Relaxed structures from a DFT study of these cases:
- cleavage on the (100) plane of Au (Fm-3m)
- the (100) surface of Au (Fm-3m); cut between atomic planes 2.06 Å apart

They can include metastable forms, forms that only their symmetry keeps from distorting, and reference structures, such as a clean host or a free molecule. Many lattices were held, and may come from another functional. Learned potentials proposed many of the starting structures, and made any amorphous part.

A slab (8 Au atoms), relaxed in r2SCAN with the first 2 atoms held:
8
Lattice="2.9168 0 0 0 2.9168 0 0 0 26.9" pbc="T T F"
Au 0 0 12.437
Au 1.459 1.459 14.5
Au 1.456 1.464 6.287
Au 2.915 0.003 8.318
Au 1.458 1.46 10.377
Au 2.915 0.001 16.56
Au 1.455 1.461 18.619
Au 2.912 0.003 20.65

The crystal (Au), relaxed in PBEsol with the lattice free:
{"group": "Fm-3m", "cell": {"a": 4.084}, "sites": [["Au", "4a", 0, 0, 0]]}

The crystal (Au), relaxed in RPBE with the lattice free:
{"group": "Fm-3m", "cell": {"a": 4.2}, "sites": [["Au", "4a", 0, 0, 0]]}
